Relaxed surfaces of SrPt3Se4 (Pm-3n)

Miller indices refer to the conventional cell with roughly a = 7.1 Å. A slab's termination, or an adsorbate's site, needn't be the most stable one. Unless it was free, the lattice is the bulk crystal's, which may come from another functional.

A (110) slab (18 Pt, 24 Se and 6 Sr atoms), relaxed in r2SCAN+rVV10 with the first 16 atoms held:
48
Lattice="7.0008 0 0 0 9.9006 0 0 0 29.0133" pbc="T T F"
Se 1.75 0 12.65
Se 5.251 0 12.65
Pt 1.75 2.475 12.65
Pt 5.251 2.475 12.65
Se 1.75 4.95 12.65
Se 5.251 4.95 12.65
Pt 0 6.188 13.888
Pt 3.5 8.663 13.888
Sr 0 0 15.125
Se 1.75 2.475 15.125
Se 5.251 2.475 15.125
Sr 3.5 4.95 15.125
Se 1.75 7.425 15.125
Se 5.251 7.425 15.125
Pt 3.5 1.238 16.363
Pt 0 3.713 16.363
Se 2.276 5.148 7.349
Se 4.725 5.148 7.349
Se 1.225 9.703 7.349
Se 5.776 9.703 7.349
Pt 1.75 7.425 7.833
Pt 5.251 7.425 7.833
Pt 0 1.16 9.025
Pt 3.5 3.791 9.025
Sr 0 4.954 10.078
Sr 3.5 9.896 10.078
Se 1.75 2.475 10.18
Se 5.251 2.475 10.18
Se 1.75 7.425 10.278
Se 5.251 7.425 10.278
Pt 3.5 6.19 11.458
Pt 0 8.661 11.458
Pt 1.75 7.425 17.581
Pt 5.251 7.425 17.581
Se 1.819 -0.001 17.698
Se 5.181 -0.001 17.698
Se 1.681 4.951 17.698
Se 5.32 4.951 17.698
Pt 0 1.331 18.715
Pt 3.5 3.619 18.715
Pt 3.5 6.921 19.516
Pt 0 7.929 19.516
Se 1.75 2.475 20.064
Se 5.251 2.475 20.064
Sr 3.5 0.021 20.271
Sr 0 4.929 20.271
Se 1.75 7.425 21.106
Se 5.251 7.425 21.106

A (110) slab (18 Pt, 24 Se and 6 Sr atoms), relaxed in r2SCAN+rVV10 with the first 18 atoms held:
48
Lattice="7.0008 0 0 0 9.9006 0 0 0 30.2508" pbc="T T F"
Pt 0 6.188 12.65
Pt 3.5 8.663 12.65
Sr 0 0 13.888
Se 1.75 2.475 13.888
Se 5.251 2.475 13.888
Sr 3.5 4.95 13.888
Se 1.75 7.425 13.888
Se 5.251 7.425 13.888
Pt 3.5 1.238 15.125
Pt 0 3.713 15.125
Se 1.75 0 16.363
Se 5.251 0 16.363
Se 1.75 4.95 16.363
Se 5.251 4.95 16.363
Pt 1.75 7.425 16.363
Pt 5.251 7.425 16.363
Pt 0 1.238 17.601
Pt 3.5 3.713 17.601
Se 1.535 2.319 8.874
Se 5.466 2.319 8.874
Se 1.759 7.367 8.873
Se 5.242 7.367 8.873
Sr 3.5 9.844 8.908
Sr 0 4.948 8.975
Pt 3.5 3.249 9.821
Pt 3.5 6.226 10.204
Pt 0 8.42 10.282
Se 1.748 9.8 11.34
Se 5.253 9.8 11.34
Pt 1.446 2.373 11.404
Pt 5.554 2.373 11.404
Se 1.722 4.91 11.425
Se 5.279 4.91 11.425
Sr 0 4.507 18.631
Se 1.909 2.256 18.751
Se 5.091 2.256 18.751
Se 1.687 7.386 18.88
Se 5.314 7.386 18.88
Sr 3.5 9.676 19.168
Pt 3.5 6.106 20.072
Pt 0 9.098 20.102
Pt 0 6.446 20.644
Pt 1.414 2.702 21.054
Pt 5.587 2.702 21.054
Se 1.575 0.346 21.522
Se 5.425 0.346 21.522
Se 1.784 5.052 21.467
Se 5.217 5.052 21.467

A (310) slab (30 Pt, 40 Se and 10 Sr atoms), relaxed in r2SCAN+rVV10 with the first 40 atoms held:
80
Lattice="7.0008 0 0 0 22.1383 0 0 0 28.1295" pbc="T T F"
Pt 3.5 16.05 11.574
Pt 0 21.585 11.574
Se 1.75 3.321 12.128
Se 5.251 3.321 12.128
Sr 0 8.855 12.128
Se 1.75 14.39 12.128
Se 5.251 14.39 12.128
Sr 3.5 19.924 12.128
Pt 3.5 1.66 12.681
Pt 0 18.264 12.681
Se 1.75 0 13.235
Se 5.251 0 13.235
Pt 1.75 5.535 13.235
Pt 5.251 5.535 13.235
Se 1.75 11.069 13.235
Se 5.251 11.069 13.235
Pt 3.5 9.409 13.788
Pt 0 14.943 13.788
Sr 0 2.214 14.341
Se 1.75 7.748 14.341
Se 5.251 7.748 14.341
Sr 3.5 13.283 14.341
Se 1.75 18.818 14.341
Se 5.251 18.818 14.341
Pt 0 11.623 14.895
Pt 3.5 17.157 14.895
Se 1.75 4.428 15.448
Se 5.251 4.428 15.448
Se 1.75 15.497 15.448
Se 5.251 15.497 15.448
Pt 1.75 21.031 15.448
Pt 5.251 21.031 15.448
Pt 3.5 2.767 16.002
Pt 0 8.302 16.002
Se 1.75 1.107 16.555
Se 5.251 1.107 16.555
Sr 3.5 6.641 16.555
Se 1.75 12.176 16.555
Se 5.251 12.176 16.555
Sr 0 17.711 16.555
Sr 0 0.181 7.976
Se 1.765 2.353 8.775
Se 5.236 2.353 8.775
Pt 3.5 0.762 9.635
Se 2.13 10.228 9.623
Se 4.87 10.228 9.623
Se 1.785 21.119 9.927
Se 5.216 21.119 9.927
Sr 3.5 4.478 9.971
Sr 0 15.461 10.02
Pt 0 11.035 10.111
Pt 0 2.723 10.468
Pt 3.5 8.406 10.718
Se 1.769 6.69 11.045
Se 5.232 6.69 11.045
Se 1.728 17.682 10.95
Se 5.273 17.682 10.95
Pt 2.139 12.192 11.104
Pt 4.862 12.192 11.104
Pt 3.5 10.443 16.753
Pt 0 4.713 17.208
Pt 2.145 14.352 17.522
Pt 4.856 14.352 17.522
Se 1.613 9.173 17.662
Se 5.387 9.173 17.662
Se 1.811 19.917 17.663
Se 5.19 19.917 17.663
Pt 3.5 18.135 17.96
Pt 0 1.798 18.152
Pt 0 15.538 18.5
Sr 3.5 0.097 18.783
Pt 3.5 3.626 18.858
Se 1.617 5.101 18.992
Se 5.384 5.101 18.992
Se 2.129 16.312 19.024
Se 4.872 16.312 19.024
Pt 2.113 7.391 19.117
Pt 4.888 7.391 19.117
Se 1.619 2.373 19.862
Se 5.382 2.373 19.862

A (211) slab (24 Pt, 32 Se and 8 Sr atoms), relaxed in r2SCAN+rVV10 with the first 24 atoms held:
64
Lattice="9.9006 0 0 0 12.1257 0 0 0 26.8322" pbc="T T F"
Sr 4.95 0 11.987
Se 0 3.031 11.987
Pt 2.475 3.031 11.987
Se 4.95 3.031 11.987
Sr 4.95 6.063 11.987
Se 0 9.094 11.987
Se 4.95 9.094 11.987
Pt 7.425 9.094 11.987
Pt 8.663 5.052 12.702
Pt 1.238 11.115 12.702
Se 2.475 1.01 13.416
Se 7.425 1.01 13.416
Se 2.475 7.073 13.416
Se 7.425 7.073 13.416
Pt 6.188 3.031 14.131
Pt 3.713 9.094 14.131
Sr 0 2.021 14.845
Se 0 5.052 14.845
Pt 2.475 5.052 14.845
Se 4.95 5.052 14.845
Sr 0 8.084 14.845
Se 0 11.115 14.845
Se 4.95 11.115 14.845
Pt 7.425 11.115 14.845
Se 2.791 3.08 7.82
Se 7.109 9.143 7.82
Se 5.026 1.081 8.917
Pt 3.902 4.914 8.908
Se 4.874 7.143 8.917
Pt 5.998 10.977 8.908
Sr 0.077 3.968 8.973
Sr 9.823 10.031 8.973
Se 0.089 0.99 9.139
Se 9.812 7.053 9.139
Pt 2.612 1.124 9.309
Pt 7.289 7.187 9.309
Pt 6.008 3.105 9.876
Pt 3.892 9.167 9.876
Se 7.486 4.993 10.458
Se 2.415 11.056 10.458
Se 2.302 5.039 10.642
Se 7.599 11.102 10.642
Pt 8.759 1.007 11.304
Pt 1.142 7.07 11.304
Pt 3.809 1.014 15.529
Pt 6.092 7.077 15.529
Se 2.649 3.045 16.19
Se 7.252 9.108 16.19
Se 7.365 3.091 16.374
Se 2.535 9.153 16.374
Pt 8.842 4.979 16.956
Pt 1.058 11.042 16.956
Pt 7.562 0.897 17.523
Pt 2.338 6.96 17.523
Se 5.039 1.031 17.693
Se 4.862 7.094 17.693
Se 0.076 0.94 17.915
Pt 1.048 3.17 17.924
Sr 4.873 4.115 17.86
Se 9.825 7.003 17.915
Pt 8.852 9.233 17.924
Sr 5.028 10.178 17.86
Se 2.159 5.004 19.012
Se 7.741 11.067 19.012

A (210) slab (24 Pt, 32 Se and 8 Sr atoms), relaxed in r2SCAN+rVV10 with the first 22 atoms held:
64
Lattice="7.0008 0 0 0 15.6542 0 0 0 27.1406" pbc="T T F"
Se 1.75 0.783 11.614
Se 5.251 0.783 11.614
Se 1.75 8.61 11.614
Se 5.251 8.61 11.614
Pt 0 12.523 11.614
Sr 0 3.131 12.396
Se 1.75 5.479 13.179
Se 5.251 5.479 13.179
Pt 0 9.392 13.179
Se 1.75 13.306 13.179
Se 5.251 13.306 13.179
Pt 1.75 0 13.962
Pt 5.251 0 13.962
Pt 3.5 3.914 13.962
Sr 3.5 7.827 13.962
Pt 3.5 11.741 13.962
Se 1.75 2.348 14.744
Se 5.251 2.348 14.744
Pt 0 6.262 14.744
Se 1.75 10.175 14.744
Se 5.251 10.175 14.744
Sr 0 12.523 15.527
Se 1.564 0.493 7.498
Se 5.437 0.493 7.498
Sr 3.5 4.5 7.711
Se 1.672 6.908 8.409
Se 5.329 6.908 8.409
Pt 3.5 1.362 8.491
Pt 1.563 14.054 8.663
Pt 5.438 14.054 8.663
Pt 0 2.015 8.759
Sr 0 9.32 9.287
Pt 3.5 7.684 9.778
Se 1.679 3.715 9.858
Se 5.322 3.715 9.858
Se 1.64 11.848 9.853
Se 5.361 11.848 9.853
Pt 0 15.304 10.309
Pt 1.416 6.095 10.762
Pt 5.584 6.095 10.762
Pt 3.5 10.445 10.811
Pt 3.5 2.417 10.922
Sr 3.5 14.135 10.922
Pt 0 3.232 16.286
Se 1.726 7.036 16.307
Se 5.275 7.036 16.307
Se 1.893 14.918 16.266
Se 5.108 14.918 16.266
Pt 3.5 13.076 16.867
Pt 3.5 5.392 16.969
Pt 1.509 9.422 17.102
Pt 5.492 9.422 17.102
Sr 3.5 1.651 17.151
Pt 0 15.216 17.714
Se 1.752 3.905 17.911
Se 5.249 3.905 17.911
Se 1.94 11.593 18.118
Se 5.06 11.593 18.118
Sr 0 6.197 18.6
Pt 0 12.779 18.876
Se 1.206 8.844 19.464
Se 5.795 8.844 19.464
Se 1.173 14.804 19.895
Se 5.827 14.804 19.895
